Relaxed surfaces of Ba2TaRuO6 (Fm-3m)

Miller indices refer to the conventional cell with roughly a = 8.1 Å. A slab's termination, or an adsorbate's site, needn't be the most stable one. Unless it was free, the lattice is the bulk crystal's, which may come from another functional.

A (100) slab (6 Ba, 18 O, 3 Ru and 3 Ta atoms, net moment 3 μB), relaxed in r2SCAN with the first 10 atoms held:
30
Lattice="5.7333 0 0 0 5.7333 0 0 0 25.9691" pbc="T T F"
O 0 0 12.022
Ba 2.867 0 11.988
Ba 0 2.867 11.988
O 2.867 2.867 11.954
Ta 0 0 14.015
O 1.409 1.409 14.015
O 4.324 1.409 14.015
Ru 2.867 2.867 14.015
O 1.409 4.324 14.015
O 4.324 4.324 14.015
O 0 0 7.929
Ba 2.867 0 8.047
Ba 0 2.867 8.047
O 2.867 2.867 7.96
Ru 0 0 9.921
O 1.461 1.461 9.924
O 4.272 1.461 9.924
Ta 2.867 2.867 9.947
O 1.461 4.272 9.924
O 4.272 4.272 9.924
O 0 0 16.022
Ba 2.867 0 16.136
Ba 0 2.867 16.136
O 2.867 2.867 16.084
Ru 0 0 18.037
Ta 2.867 2.867 17.96
O 1.468 1.468 18.066
O 4.265 1.468 18.066
O 1.468 4.265 18.066
O 4.265 4.265 18.066

A (111) slab (12 Ba, 36 O, 6 Ru and 6 Ta atoms, net moment 6 μB), relaxed in r2SCAN:
60
Lattice="5.7333 0 0 0 9.9304 0 0 0 29.8437" pbc="T T F"
Ru 0 0.139 8.485
O 1.622 0.861 8.674
O 4.112 0.861 8.674
Ba 0 3.616 8.871
Ba 2.867 8.016 8.994
O 2.867 3.256 9.118
O 0 8.28 9.062
O 1.375 5.87 9.179
O 4.358 5.87 9.179
Ta 2.867 1.751 10.181
Ta 0 6.585 10.229
O 2.867 9.901 11.208
O 1.419 2.393 11.288
O 4.314 2.393 11.288
Ba 2.867 4.978 11.332
O 0 4.966 11.388
O 1.435 7.474 11.431
O 4.298 7.474 11.431
Ba 0 9.882 11.556
Ru 0 3.287 12.549
Ru 2.867 8.289 12.56
Ba 2.867 1.686 13.732
O 0 1.629 13.763
O 1.454 4.151 13.76
O 4.279 4.151 13.76
Ba 0 6.586 13.759
O 2.867 6.606 13.802
O 1.416 9.128 13.776
O 4.317 9.128 13.776
Ta 0 0 14.922
Ta 2.867 4.965 14.922
O 2.867 3.325 16.041
O 1.416 0.802 16.068
O 4.317 0.802 16.068
Ba 0 3.345 16.085
O 1.454 5.779 16.084
O 4.279 5.779 16.084
Ba 2.867 8.245 16.111
O 0 8.301 16.081
Ru 2.867 1.641 17.284
Ru 0 6.643 17.295
Ba 0 0.048 18.288
O 1.435 2.456 18.413
O 4.298 2.456 18.413
O 0 4.964 18.456
Ba 2.867 4.952 18.512
O 2.867 0.03 18.636
O 1.419 7.537 18.556
O 4.314 7.537 18.556
Ta 0 3.345 19.615
Ta 2.867 8.179 19.663
O 1.375 4.06 20.665
O 4.358 4.06 20.665
O 2.867 6.674 20.725
O 0 1.651 20.782
Ba 2.867 1.914 20.85
Ba 0 6.315 20.973
O 1.622 9.069 21.17
O 4.112 9.069 21.17
Ru 0 9.791 21.359

A (211) slab (14 Ba, 42 O, 7 Ru and 7 Ta atoms, net moment 7 μB), relaxed in r2SCAN:
70
Lattice="5.7333 0 0 0 14.0437 0 0 0 27.4132" pbc="T T F"
O 5.645 12.963 7.403
O 5.651 6.032 7.497
Ba 5.651 3.49 8.59
Ru 5.65 0.113 8.664
Ba 5.651 10.663 8.702
O 2.783 3.631 8.87
O 2.784 10.633 8.891
Ta 5.651 7.088 8.958
O 1.376 8.19 9.345
O 4.194 8.191 9.345
O 1.326 1.246 9.572
O 4.241 1.247 9.571
Ta 2.784 2.395 10.298
O 5.651 5.827 10.327
Ru 2.785 9.411 10.295
O 5.652 12.787 10.366
Ba 2.784 12.93 10.377
Ba 2.785 5.763 10.518
O 1.376 3.473 11.218
O 4.192 3.473 11.218
O 1.321 10.519 11.217
O 4.248 10.52 11.217
O 2.784 1.168 12.036
Ba 5.651 1.204 12.044
O 2.785 8.124 12.007
Ta 5.651 11.712 12.042
Ru 5.651 4.651 12.073
Ba 5.651 8.261 12.166
O 1.325 12.856 12.816
O 4.244 12.856 12.815
O 1.387 5.864 12.913
O 4.182 5.864 12.913
O 5.651 10.567 13.648
Ru 2.784 0 13.707
Ba 2.784 3.453 13.691
Ta 2.784 7.022 13.707
Ba 2.784 10.591 13.722
O 5.651 3.477 13.765
O 1.387 8.179 14.5
O 4.182 8.179 14.5
O 1.325 1.188 14.598
O 4.244 1.188 14.598
Ba 5.651 5.782 15.247
Ru 5.651 9.392 15.34
Ta 5.651 2.332 15.371
O 2.785 5.919 15.406
Ba 5.651 12.84 15.369
O 2.784 12.876 15.378
O 1.321 3.524 16.196
O 4.248 3.524 16.196
O 1.376 10.571 16.195
O 4.192 10.571 16.196
Ba 2.785 8.281 16.896
Ba 2.784 1.113 17.036
O 5.652 1.256 17.047
Ru 2.785 4.633 17.118
O 5.651 8.216 17.086
Ta 2.784 11.648 17.116
O 1.326 12.798 17.841
O 4.241 12.797 17.842
O 1.376 5.854 18.069
O 4.194 5.853 18.068
O 2.784 3.41 18.523
Ta 5.651 6.956 18.455
O 2.783 10.412 18.543
Ba 5.651 3.381 18.711
Ru 5.65 13.931 18.749
Ba 5.651 10.553 18.823
O 5.651 8.011 19.916
O 5.645 1.081 20.01

A (210) slab (12 Ba, 36 O, 6 Ru and 6 Ta atoms, net moment 10 μB), relaxed in r2SCAN:
60
Lattice="8.1081 0 0 -4.0541 9.0652 0 0 0 26.6782" pbc="T T F"
O 3.878 4.232 7.721
Ba 2.04 8.358 8.02
O -0.167 1.033 8.92
O 4.213 1.087 8.886
Ta 4.137 5.464 9.027
O 1.919 5.724 8.957
O -2.013 5.435 9.101
Ba 2.038 2.616 9.199
Ru -0.004 5.663 9.208
O -0.104 7.576 9.262
O 4.02 7.353 9.474
Ba 6.047 2.722 9.723
O 0.127 4.138 10.436
Ta 3.962 0.115 10.519
Ru -0.02 0.056 10.551
O 2.02 0.147 10.587
O 3.94 4.54 10.624
O 1.973 8.995 10.608
O 4.073 1.801 11.533
O -0.046 1.755 11.645
Ba 2.044 6.401 11.638
Ba -2.055 6.44 11.67
O -0.062 8.126 12.267
Ta 0.037 3.541 12.396
O 6.142 3.658 12.369
O 4.084 8.103 12.425
O 1.994 3.578 12.474
Ru 4.048 3.634 12.494
O 0.013 5.388 13.19
Ba 2.092 0.922 13.349
Ba 6.016 0.891 13.329
O 4.042 5.49 13.488
Ru 0.006 7.244 14.184
O 2.06 7.301 14.204
O -0.03 2.775 14.253
O -2.088 7.22 14.309
Ta 4.017 7.337 14.282
O 4.116 2.752 14.411
O 0.046 0.058 15.033
Ba 6.109 4.438 15.008
Ba 2.01 4.477 15.04
O 4.035 0.012 15.145
O 6.088 1.666 16.091
Ru 0.02 1.757 16.127
O 2.081 1.883 16.07
O 0.114 6.338 16.054
Ta 4.146 1.698 16.16
O 3.927 6.74 16.242
Ba -1.993 8.156 16.955
O 0.035 3.525 17.205
O 4.158 3.303 17.416
Ru 4.058 5.215 17.47
Ba 2.016 8.263 17.479
O -2.041 5.443 17.577
O 2.135 5.154 17.721
Ta -0.083 5.414 17.652
O 3.895 0.727 17.792
O 0.167 0.78 17.758
Ba 2.015 2.52 18.659
O 0.176 6.646 18.957

A (110) slab (8 Ba, 24 O, 4 Ru and 4 Ta atoms, net moment 8 μB), relaxed in r2SCAN:
40
Lattice="5.7333 0 0 0 8.1081 0 0 0 27.3146" pbc="T T F"
O 1.436 0 8.099
O 4.086 4.054 8.227
Ba 2.799 1.96 9.232
Ba 2.799 6.148 9.232
Ru 0.042 0 9.26
O 0.039 2.122 9.302
O 0.039 5.986 9.302
Ta 5.485 4.054 9.438
O 1.556 4.054 10.569
O 4.231 0 10.657
O 1.48 0 10.941
O 4.448 4.054 10.957
Ta 2.914 0 12.227
Ba 0.055 2.001 12.225
O 2.91 2.001 12.209
Ru 2.838 4.054 12.204
Ba 0.055 6.107 12.225
O 2.91 6.107 12.209
O 4.427 0 13.545
O 1.264 4.054 13.606
O 1.603 0 13.708
O 4.173 4.054 13.77
Ru 0.028 0 15.11
Ba 2.812 2.053 15.089
O 5.69 2.053 15.105
Ta 5.686 4.054 15.088
Ba 2.812 6.055 15.089
O 5.69 6.055 15.105
O 4.152 0 16.358
O 1.387 4.054 16.373
O 1.31 0 16.746
O 4.369 4.054 16.657
Ta 3.115 0 17.877
O 2.827 1.932 18.012
O 2.827 6.176 18.012
Ba 0.068 2.094 18.083
Ru 2.825 4.054 18.054
Ba 0.068 6.014 18.083
O 4.514 0 19.088
O 1.431 4.054 19.216

A (100) slab (12 Ba, 36 O, 6 Ru and 6 Ta atoms, net moment 6 μB), relaxed in r2SCAN:
60
Lattice="5.7333 0 0 0 11.4666 0 0 0 28.0301" pbc="T T F"
O 2.867 8.792 7.972
O 0 11.252 7.994
Ba 0 8.6 8.063
Ba 2.867 11.394 8.078
O 1.521 1.45 9.817
O 4.213 1.45 9.817
Ru 0 0.008 9.859
O 1.426 7.17 9.889
O 4.308 7.17 9.889
Ta 2.867 8.475 9.881
O 1.47 4.229 9.983
O 4.263 4.229 9.983
Ru 0 5.635 9.986
O 1.438 9.999 9.972
O 4.296 9.999 9.972
Ta 2.867 2.903 10.118
O 2.867 8.547 11.904
O 0 0.078 11.962
O 2.867 2.78 11.964
Ba 0 2.858 11.965
O 0 5.771 12.041
Ba 2.867 5.784 11.975
Ba 0 8.59 11.985
Ba 2.867 11.37 11.965
Ta 0 0.011 13.993
O 1.406 1.404 14.025
O 4.328 1.404 14.025
Ru 2.867 2.867 14.015
O 1.406 4.329 14.005
O 4.328 4.329 14.005
Ta 0 5.723 14.037
Ru 2.867 8.6 14.015
O 1.403 10.059 13.967
O 4.33 10.059 13.967
O 1.403 7.141 14.063
O 4.33 7.141 14.063
Ba 0 8.609 16.045
O 0 11.428 15.989
Ba 0 2.876 16.065
O 2.867 2.953 16.066
O 0 5.655 16.068
Ba 2.867 5.83 16.065
O 2.867 8.653 16.126
Ba 2.867 11.416 16.055
Ta 2.867 2.83 17.913
Ru 0 0.098 18.044
O 1.47 1.504 18.047
O 4.263 1.504 18.047
O 1.438 7.201 18.058
O 4.296 7.201 18.058
Ta 2.867 8.725 18.149
O 1.426 10.03 18.141
O 4.308 10.03 18.141
O 1.521 4.283 18.213
O 4.213 4.283 18.213
Ru 0 5.725 18.171
Ba 2.867 5.806 19.952
O 0 5.948 20.036
Ba 0 8.6 19.967
O 2.867 8.408 20.058
